Relaxed structures from a DFT study of Hf on Ru's site at the top of the slip by [001] on (110) in RuAl (Pm-3m)

They can include metastable forms and reference structures, such as a clean host or a free molecule. Learned potentials proposed many of the starting structures, and made any amorphous part.

A guest at one site (Al60HfRu59, net moment 1.6 μB), relaxed in r2SCAN with the slip held:
120
Lattice="0 8.4377 0 -8.9495 0 0 -1.4916 0 21.4073" pbc="T T T"
Al -4.475 0.002 1.013
Al -1.487 0 1.017
Ru -8.947 2.109 1.041
Ru -5.972 2.109 1.036
Ru -2.978 2.109 1.036
Al -7.464 4.221 1.017
Al -4.475 4.217 1.013
Al -1.487 4.219 1.017
Ru -8.95 6.328 1.026
Ru -5.963 6.328 1.03
Ru -2.985 6.328 1.03
Al -7.464 8.436 1.017
Ru -5.968 -0.001 3.111
Ru -2.98 -0.001 3.113
Al -4.475 2.109 3.121
Al -1.484 2.109 3.149
Ru -8.949 4.224 3.124
Ru -5.968 4.219 3.111
Ru -2.98 4.219 3.113
Al -7.46 6.328 3.139
Al -4.474 6.328 3.149
Al -1.491 6.328 3.14
Ru -8.949 8.433 3.124
Al -7.467 2.109 3.15
Al -7.462 0.005 5.228
Al -1.484 0.004 5.228
Ru -5.946 2.109 5.224
Ru -3.006 2.109 5.225
Al -7.462 4.214 5.228
Al -4.476 4.233 5.208
Al -1.484 4.214 5.228
Ru -5.983 6.328 5.244
Ru -2.967 6.328 5.246
Al -4.476 8.423 5.208
Ru -8.951 2.109 5.265
Ru -8.95 6.328 5.252
Al -7.379 2.109 7.28
Al -1.573 2.109 7.283
Ru -5.958 4.221 7.316
Ru -2.991 4.223 7.314
Al -4.478 6.328 7.327
Ru -5.958 8.435 7.316
Ru -2.991 8.433 7.314
Ru -8.949 0.063 7.42
Al -4.475 2.109 7.373
Ru -8.949 4.156 7.42
Al -7.469 6.328 7.375
Al -1.479 6.328 7.377
Al -4.474 0.062 9.289
Al -4.474 4.157 9.289
Al -7.337 4.367 9.313
Al -1.612 4.366 9.313
Al -7.337 8.29 9.313
Al -1.612 8.29 9.313
Ru -6.085 2.109 9.604
Ru -2.868 2.109 9.605
Ru -8.948 6.328 9.603
Ru -5.846 6.328 9.614
Ru -3.104 6.328 9.607
Hf -8.949 2.109 9.662
Ru -4.473 4.236 11.73
Ru -4.473 8.42 11.73
Ru -7.44 0.048 11.759
Ru -1.51 0.049 11.76
Ru -7.44 4.17 11.759
Ru -1.51 4.169 11.76
Al -8.95 6.328 12.048
Al -5.948 2.109 12.06
Al -2.999 2.109 12.061
Al -5.986 6.328 12.06
Al -2.965 6.328 12.056
Al -8.953 2.109 12.287
Ru -4.475 2.109 14.049
Al -8.949 4.229 13.969
Al -5.955 4.23 13.967
Al -2.994 4.23 13.968
Ru -7.465 6.328 14.033
Ru -4.475 6.328 14.021
Ru -1.487 6.328 14.03
Al -8.949 8.428 13.969
Al -5.955 8.426 13.967
Al -2.994 8.426 13.968
Ru -7.415 2.109 14.101
Ru -1.534 2.109 14.104
Ru -1.492 0 16.095
Ru -7.457 4.22 16.097
Ru -4.475 4.221 16.097
Ru -1.492 4.218 16.095
Al -8.952 6.328 16.142
Al -5.961 6.328 16.132
Al -2.987 6.328 16.133
Ru -7.457 8.436 16.097
Ru -4.475 8.436 16.097
Al -8.948 2.109 16.168
Al -5.95 2.109 16.183
Al -3.001 2.109 16.181
Al -5.966 0 18.206
Al -8.95 4.22 18.203
Al -5.966 4.219 18.206
Al -2.982 4.221 18.204
Ru -7.457 6.328 18.237
Ru -4.476 6.328 18.237
Ru -1.493 6.328 18.237
Al -8.95 8.436 18.203
Al -2.982 8.435 18.204
Ru -7.459 2.109 18.257
Ru -4.474 2.109 18.266
Ru -1.491 2.109 18.255
Ru -4.474 0 20.321
Ru -7.459 4.22 20.32
Ru -4.474 4.219 20.321
Ru -1.492 4.222 20.318
Al -8.949 6.328 20.337
Al -5.965 6.328 20.337
Al -2.985 6.328 20.337
Ru -7.459 8.436 20.32
Ru -1.492 8.434 20.318
Al -8.953 2.109 20.35
Al -5.97 2.109 20.355
Al -2.976 2.109 20.353

A guest at one site (Al60HfRu59, net moment 3.5 μB), relaxed in r2SCAN with the slip held:
120
Lattice="0 8.4377 0 -8.9495 0 0 -1.4916 0 21.4073" pbc="T T T"
Al -4.477 0 0.925
Al -7.473 0 0.99
Al -1.477 0 0.99
Ru -8.949 2.118 1.037
Ru -5.965 2.11 1.028
Ru -2.983 2.11 1.029
Al -7.463 4.219 1.018
Al -4.475 4.219 1.026
Al -1.487 4.219 1.019
Ru -8.949 6.319 1.037
Ru -5.965 6.328 1.028
Ru -2.983 6.327 1.029
Ru -5.912 0 3.028
Ru -3.04 0 3.027
Ru -8.95 0 3.099
Ru -8.949 4.219 3.142
Ru -5.989 4.219 3.114
Ru -2.959 4.219 3.117
Al -7.456 2.106 3.155
Al -4.475 2.148 3.157
Al -1.493 2.106 3.155
Al -7.456 6.332 3.155
Al -4.475 6.29 3.157
Al -1.493 6.332 3.155
Al -7.307 0 5.017
Al -1.643 0 5.011
Al -4.474 0 5.193
Al -7.461 4.219 5.245
Al -4.476 4.219 5.202
Al -1.487 4.219 5.246
Ru -5.965 2.112 5.268
Ru -2.984 2.112 5.267
Ru -5.965 6.326 5.268
Ru -2.984 6.326 5.267
Ru -8.95 1.991 5.384
Ru -8.95 6.447 5.384
Hf -8.955 0 7.217
Ru -6.057 0 7.331
Ru -2.883 0 7.33
Al -4.476 2.089 7.384
Al -7.347 2.236 7.437
Al -1.603 2.241 7.435
Ru -8.948 4.219 7.357
Ru -5.926 4.219 7.353
Ru -3.025 4.219 7.352
Al -7.347 6.201 7.437
Al -1.603 6.197 7.435
Al -4.476 6.349 7.384
Al -4.473 0 9.274
Al -7.467 4.219 9.348
Al -4.475 4.219 9.327
Al -1.48 4.219 9.347
Al -7.328 0 9.434
Al -1.622 0 9.442
Ru -8.951 2.023 9.548
Ru -8.951 6.414 9.548
Ru -5.933 2.125 9.637
Ru -3.016 2.127 9.632
Ru -5.933 6.313 9.637
Ru -3.016 6.311 9.632
Ru -4.475 0 11.729
Ru -4.476 4.219 11.75
Ru -7.485 0 11.823
Ru -1.462 0 11.83
Ru -7.411 4.219 11.789
Ru -1.538 4.219 11.788
Al -8.948 2.144 12.029
Al -8.948 6.294 12.029
Al -5.96 2.1 12.077
Al -2.992 2.1 12.074
Al -5.96 6.337 12.077
Al -2.992 6.338 12.074
Al -8.947 0 14.009
Al -5.964 0 13.985
Al -2.987 0 13.983
Ru -7.462 2.113 14.029
Ru -4.475 2.108 14.04
Ru -1.488 2.112 14.027
Al -8.948 4.219 13.967
Al -5.959 4.219 13.99
Al -2.99 4.219 13.99
Ru -7.462 6.325 14.029
Ru -4.475 6.33 14.04
Ru -1.488 6.326 14.027
Ru -7.457 0 16.1
Ru -4.474 0 16.094
Ru -1.494 0 16.097
Al -8.95 2.109 16.135
Al -5.971 2.109 16.139
Al -2.979 2.111 16.137
Ru -7.46 4.219 16.095
Ru -4.476 4.219 16.101
Ru -1.488 4.219 16.092
Al -8.95 6.328 16.135
Al -5.971 6.328 16.139
Al -2.979 6.327 16.137
Al -8.954 0 18.191
Al -5.965 0 18.194
Al -2.98 0 18.191
Ru -7.461 2.111 18.239
Ru -4.473 2.111 18.238
Ru -1.491 2.112 18.237
Al -8.95 4.219 18.202
Al -5.967 4.219 18.204
Al -2.981 4.219 18.201
Ru -7.461 6.327 18.239
Ru -4.473 6.326 18.238
Ru -1.491 6.326 18.237
Ru -7.468 0 20.293
Ru -4.465 0 20.294
Ru -1.492 0 20.304
Al -8.954 2.111 20.342
Al -5.966 2.11 20.334
Al -2.978 2.111 20.341
Ru -7.457 4.219 20.318
Ru -4.475 4.219 20.319
Ru -1.492 4.219 20.313
Al -8.954 6.326 20.342
Al -5.966 6.328 20.334
Al -2.978 6.327 20.341

A guest at one site (Al60HfRu59, net moment 4.7 μB), relaxed in r2SCAN with the slip held:
120
Lattice="0 8.4377 0 -8.9495 0 0 -1.4916 0 21.4073" pbc="T T T"
Al -7.464 0.003 1.027
Al -1.485 0.002 1.027
Ru -8.951 2.109 0.999
Ru -5.922 2.109 0.962
Ru -3.028 2.109 0.961
Al -7.464 4.216 1.027
Al -4.475 4.245 1.008
Al -1.485 4.217 1.027
Ru -8.947 6.328 1.042
Ru -5.983 6.328 1.015
Ru -2.965 6.328 1.016
Al -4.475 8.412 1.008
Al -7.349 2.109 2.966
Al -1.602 2.109 2.967
Ru -5.956 4.221 3.114
Ru -2.994 4.221 3.114
Al -7.458 6.328 3.149
Al -4.475 6.328 3.09
Al -1.491 6.328 3.149
Ru -5.956 8.436 3.114
Ru -2.994 8.436 3.114
Ru -8.949 0.082 3.214
Al -4.475 2.109 3.151
Ru -8.949 4.137 3.214
Al -4.475 0.079 5.227
Al -4.475 4.14 5.227
Al -7.34 4.388 5.226
Al -1.609 4.388 5.225
Al -7.34 8.268 5.226
Al -1.609 8.268 5.225
Hf -8.951 2.109 5.285
Ru -6.139 2.109 5.267
Ru -2.812 2.109 5.266
Ru -8.949 6.328 5.274
Ru -5.865 6.328 5.269
Ru -3.083 6.328 5.268
Ru -8.949 0.1 7.262
Ru -8.949 4.119 7.262
Al -4.475 2.109 7.371
Ru -5.96 4.22 7.355
Ru -2.989 4.222 7.355
Al -7.466 6.328 7.381
Al -1.483 6.328 7.381
Ru -5.96 8.436 7.355
Ru -2.989 8.435 7.355
Al -4.476 6.328 7.453
Al -7.339 2.109 7.591
Al -1.613 2.109 7.588
Al -7.472 4.221 9.312
Al -4.474 4.247 9.328
Al -1.477 4.221 9.312
Al -7.472 8.436 9.312
Al -4.474 8.41 9.328
Al -1.477 8.436 9.312
Ru -8.953 2.109 9.637
Ru -8.95 6.328 9.638
Ru -6.003 6.328 9.619
Ru -2.945 6.328 9.618
Ru -5.907 2.109 9.668
Ru -3.042 2.109 9.662
Ru -4.476 0.008 11.765
Ru -7.458 4.221 11.759
Ru -4.476 4.21 11.765
Ru -1.489 4.22 11.758
Ru -7.458 8.436 11.759
Ru -1.489 8.437 11.758
Al -8.949 2.109 12.07
Al -5.975 2.109 12.088
Al -2.978 2.109 12.084
Al -8.95 6.328 12.066
Al -5.962 6.328 12.06
Al -2.988 6.328 12.059
Al -5.967 0 13.984
Al -2.982 0 13.981
Ru -7.462 2.109 14.036
Ru -4.475 2.109 14.038
Ru -1.488 2.109 14.033
Al -8.948 4.221 13.98
Al -5.967 4.219 13.984
Al -2.982 4.219 13.981
Ru -7.456 6.328 14.027
Ru -4.475 6.328 14.029
Ru -1.494 6.328 14.024
Al -8.948 8.435 13.98
Ru -4.474 -0.001 16.096
Al -8.954 2.109 16.132
Al -5.969 2.109 16.132
Al -2.978 2.109 16.129
Ru -7.459 4.221 16.096
Ru -4.474 4.22 16.096
Ru -1.491 4.222 16.092
Al -8.951 6.328 16.13
Al -5.966 6.328 16.136
Al -2.983 6.328 16.132
Ru -7.459 8.435 16.096
Ru -1.491 8.434 16.092
Al -5.966 0 18.199
Al -2.977 0 18.201
Ru -7.466 2.109 18.219
Ru -4.468 2.109 18.217
Ru -1.491 2.109 18.226
Al -8.955 4.22 18.201
Al -5.966 4.219 18.199
Al -2.977 4.219 18.201
Ru -7.459 6.328 18.234
Ru -4.474 6.328 18.236
Ru -1.492 6.328 18.229
Al -8.955 8.436 18.201
Al -8.957 2.109 20.317
Al -5.966 2.109 20.27
Al -2.977 2.109 20.316
Ru -7.461 4.221 20.31
Ru -4.472 4.222 20.31
Ru -1.492 4.224 20.319
Al -8.959 6.328 20.336
Al -5.967 6.328 20.337
Al -2.972 6.328 20.338
Ru -7.461 8.436 20.31
Ru -4.472 8.435 20.31
Ru -1.492 8.432 20.319

A guest at one site (Al60HfRu59, net moment 5 μB), relaxed in r2SCAN with the slip held:
120
Lattice="0 8.4377 0 -8.9495 0 0 -1.4916 0 21.4073" pbc="T T T"
Al -7.345 0 0.829
Al -1.606 0 0.83
Al -4.476 4.219 0.947
Al -4.474 0 1.018
Ru -5.957 2.111 1.028
Ru -2.992 2.111 1.027
Al -7.463 4.219 1.021
Al -1.487 4.219 1.021
Ru -5.957 6.327 1.028
Ru -2.992 6.327 1.027
Ru -8.949 2.014 1.124
Ru -8.949 6.423 1.124
Hf -8.948 0 3.115
Ru -6.136 0 3.122
Ru -2.812 0 3.125
Ru -8.949 4.219 3.128
Ru -5.862 4.219 3.12
Ru -3.089 4.219 3.12
Al -4.475 2.028 3.161
Al -7.341 2.277 3.161
Al -1.609 2.277 3.16
Al -7.341 6.161 3.161
Al -1.609 6.161 3.16
Al -4.475 6.41 3.161
Al -4.474 0 5.234
Ru -8.951 2.027 5.184
Al -7.45 4.219 5.23
Al -1.498 4.219 5.229
Ru -8.951 6.41 5.184
Ru -5.956 2.11 5.282
Ru -2.994 2.111 5.281
Al -4.475 4.219 5.29
Ru -5.956 6.328 5.282
Ru -2.994 6.327 5.281
Al -7.347 0 5.408
Al -1.601 0 5.409
Ru -8.95 4.219 7.326
Ru -8.948 0 7.377
Ru -5.936 0 7.412
Ru -3.013 0 7.412
Al -7.46 2.109 7.381
Al -4.475 2.122 7.405
Al -1.49 2.108 7.381
Ru -5.975 4.219 7.361
Ru -2.974 4.219 7.359
Al -7.46 6.329 7.381
Al -4.475 6.316 7.405
Al -1.49 6.33 7.381
Al -7.461 0 9.336
Al -1.487 0 9.335
Al -7.468 4.219 9.307
Al -4.473 4.219 9.317
Al -1.484 4.219 9.306
Al -4.475 0 9.377
Ru -8.95 2.118 9.614
Ru -5.973 2.117 9.631
Ru -2.977 2.115 9.629
Ru -8.95 6.32 9.614
Ru -5.973 6.321 9.631
Ru -2.977 6.323 9.629
Ru -7.455 4.219 11.747
Ru -1.488 4.219 11.743
Ru -7.46 0 11.763
Ru -4.475 0 11.79
Ru -1.491 0 11.763
Ru -4.479 4.219 11.755
Al -8.949 2.111 12.057
Al -5.967 2.11 12.067
Al -2.983 2.113 12.065
Al -8.949 6.327 12.057
Al -5.967 6.328 12.067
Al -2.983 6.325 12.065
Al -8.953 0 13.966
Al -5.971 0 13.973
Al -2.975 0 13.971
Ru -7.46 2.112 14.028
Ru -4.475 2.111 14.031
Ru -1.49 2.113 14.024
Al -8.948 4.219 13.965
Al -5.967 4.219 13.971
Al -2.983 4.219 13.966
Ru -7.46 6.325 14.028
Ru -4.475 6.326 14.031
Ru -1.49 6.324 14.024
Ru -7.466 0 16.073
Ru -4.469 0 16.072
Ru -1.489 0 16.079
Al -8.955 2.111 16.134
Al -5.967 2.11 16.133
Al -2.978 2.109 16.134
Ru -7.457 4.219 16.086
Ru -4.475 4.219 16.087
Ru -1.492 4.219 16.078
Al -8.955 6.327 16.134
Al -5.967 6.328 16.133
Al -2.978 6.328 16.134
Al -5.966 0 18.128
Al -8.96 0 18.176
Al -2.973 0 18.173
Ru -7.461 2.111 18.231
Ru -4.473 2.111 18.231
Ru -1.492 2.116 18.234
Al -8.959 4.219 18.19
Al -5.966 4.219 18.198
Al -2.973 4.219 18.193
Ru -7.461 6.327 18.231
Ru -4.473 6.326 18.231
Ru -1.492 6.322 18.234
Ru -7.412 0 20.241
Ru -4.521 0 20.241
Ru -1.493 0 20.283
Al -8.957 2.107 20.347
Al -5.966 2.138 20.333
Al -2.975 2.109 20.347
Ru -7.482 4.219 20.295
Ru -4.453 4.219 20.297
Ru -1.49 4.219 20.322
Al -8.957 6.331 20.347
Al -5.966 6.3 20.333
Al -2.975 6.329 20.347

A guest at one site (Al60HfRu59, net moment 4.5 μB), relaxed in r2SCAN with the slip held:
120
Lattice="0 8.4377 0 -8.9495 0 0 -1.4916 0 21.4073" pbc="T T T"
Al -4.475 0.075 1.019
Ru -6.129 2.109 1.038
Ru -2.82 2.109 1.038
Al -4.475 4.144 1.019
Al -7.345 4.385 1.017
Al -1.605 4.385 1.016
Ru -8.949 6.328 1.042
Ru -5.869 6.328 1.038
Ru -3.081 6.328 1.037
Al -7.345 8.272 1.017
Al -1.605 8.272 1.016
Hf -8.949 2.109 1.056
Ru -8.949 0.099 3.043
Ru -8.949 4.119 3.043
Ru -5.958 4.222 3.136
Ru -2.991 4.222 3.136
Ru -5.958 8.435 3.136
Ru -2.991 8.434 3.136
Al -4.475 2.109 3.157
Al -7.464 6.328 3.156
Al -4.475 6.328 3.222
Al -1.486 6.328 3.154
Al -7.339 2.109 3.349
Al -1.611 2.109 3.349
Al -7.461 0.005 5.23
Al -1.489 0.005 5.23
Al -7.461 4.214 5.23
Al -1.489 4.214 5.23
Al -4.475 4.251 5.239
Al -4.475 8.405 5.239
Ru -8.949 2.109 5.303
Ru -5.914 2.109 5.346
Ru -3.035 2.109 5.346
Ru -8.95 6.328 5.267
Ru -5.99 6.328 5.29
Ru -2.96 6.328 5.289
Ru -8.949 4.229 7.345
Ru -8.949 8.427 7.345
Al -7.467 2.109 7.407
Al -1.483 2.109 7.408
Ru -5.966 4.221 7.351
Ru -2.982 4.22 7.35
Al -7.463 6.328 7.397
Al -4.475 6.328 7.392
Al -1.488 6.328 7.397
Ru -5.966 8.436 7.351
Ru -2.982 8.437 7.35
Al -4.476 2.109 7.469
Al -7.46 4.221 9.311
Al -4.474 4.221 9.317
Al -1.488 4.221 9.31
Al -7.46 8.435 9.311
Al -4.474 8.435 9.317
Al -1.488 8.436 9.31
Ru -8.948 2.109 9.614
Ru -5.978 2.109 9.626
Ru -2.972 2.109 9.626
Ru -8.952 6.328 9.619
Ru -5.968 6.328 9.62
Ru -2.982 6.328 9.618
Ru -7.458 0 11.748
Ru -7.458 4.219 11.748
Ru -1.491 4.222 11.746
Ru -1.491 8.435 11.746
Ru -4.474 0 11.753
Ru -4.474 4.219 11.753
Al -8.955 2.109 12.047
Al -5.967 2.109 12.055
Al -2.979 2.109 12.053
Al -8.948 6.328 12.055
Al -5.967 6.328 12.056
Al -2.986 6.328 12.054
Al -8.953 -0.001 13.969
Al -5.967 0.001 13.968
Al -2.978 -0.001 13.971
Ru -7.465 2.109 14.007
Ru -4.47 2.109 14.008
Ru -1.49 2.109 14.013
Al -8.953 4.22 13.969
Al -5.967 4.218 13.968
Al -2.978 4.219 13.971
Ru -7.457 6.328 14.02
Ru -4.477 6.328 14.02
Ru -1.492 6.328 14.012
Al -8.956 2.109 16.111
Al -5.966 2.109 16.066
Al -2.977 2.109 16.11
Ru -7.46 4.221 16.082
Ru -4.472 4.222 16.083
Ru -1.491 4.224 16.086
Al -8.958 6.328 16.124
Al -5.967 6.328 16.131
Al -2.975 6.328 16.124
Ru -7.46 8.435 16.082
Ru -4.472 8.435 16.083
Ru -1.491 8.433 16.086
Al -8.956 0.004 18.205
Al -2.975 0.003 18.205
Ru -7.411 2.109 18.166
Ru -4.522 2.109 18.165
Ru -1.492 2.109 18.199
Al -8.956 4.215 18.205
Al -5.966 4.247 18.191
Al -2.975 4.216 18.205
Ru -7.481 6.328 18.216
Ru -4.455 6.328 18.216
Ru -1.492 6.328 18.232
Al -5.966 8.409 18.191
Al -8.844 2.109 20.16
Al -3.089 2.109 20.16
Al -5.965 2.109 20.344
Ru -7.449 4.221 20.308
Ru -4.484 4.221 20.308
Al -8.956 6.328 20.337
Al -5.967 6.328 20.277
Al -2.977 6.328 20.336
Ru -7.449 8.436 20.308
Ru -4.484 8.436 20.308
Ru -1.492 0.084 20.403
Ru -1.492 4.135 20.403
